Relaxed crystal structures

Rb4HgS3 (Cc), relaxed in r2SCAN:
{"group": "Cc", "cell": {"a": 15.624, "b": 8.364, "c": 10.484, "beta": 122.66}, "sites": [["Rb", "4a", 0, 0.2391, 0], ["Rb", "4a", 0.0882, 0.2634, 0.5805], ["Rb", "4a", 0.2874, 0.2228, 0.0499], ["Rb", "4a", 0.3474, 0.3608, 0.6689], ["Hg", "4a", 0.221, 0.1224, 0.325], ["S", "4a", 0.0738, -0.0078, 0.3156], ["S", "4a", 0.2361, 0.4165, 0.2959], ["S", "4a", 0.3586, 0.0479, 0.8435]]}

BaCu4S3 (Pnma), relaxed in r2SCAN:
{"group": "Pnma", "cell": {"a": 10.302, "b": 4.007, "c": 14.156}, "sites": [["Ba", "4c", 0.2446, 0.25, 0.0004], ["Cu", "4c", 0.0344, 0.25, 0.3587], ["Cu", "4c", 0.185, 0.25, 0.748], ["Cu", "4c", 0.4355, 0.25, 0.7528], ["Cu", "4c", 0.4684, 0.25, 0.3496], ["S", "4c", 0.0599, 0.25, 0.6105], ["S", "4c", 0.248, 0.25, 0.3144], ["S", "4c", 0.4492, 0.25, 0.5983]]}

Ba4S3Cl (Cmmm), relaxed in r2SCAN:
{"group": "Cmmm", "cell": {"a": 9.043, "b": 12.771, "c": 4.521}, "sites": [["Ba", "4g", 0.2609, 0, 0], ["Ba", "4j", 0, 0.2551, 0.5], ["S", "2c", 0.5, 0, 0.5], ["S", "4e", 0.25, 0.25, 0], ["Cl", "2d", 0, 0, 0.5]]}

Cu4S3Br (Pmn21), relaxed in r2SCAN:
{"group": "Pmn2_1", "cell": {"a": 7.35, "b": 6.431, "c": 6.299}, "sites": [["Cu", "2a", 0, 0.1551, 0], ["Cu", "2a", 0, 0.7943, 0.4386], ["Cu", "4b", 0.225, 0.6488, 0.9324], ["S", "2a", 0, 0.8213, 0.0872], ["S", "4b", 0.2477, 0.3367, 0.083], ["Br", "2a", 0, 0.1579, 0.5889]]}
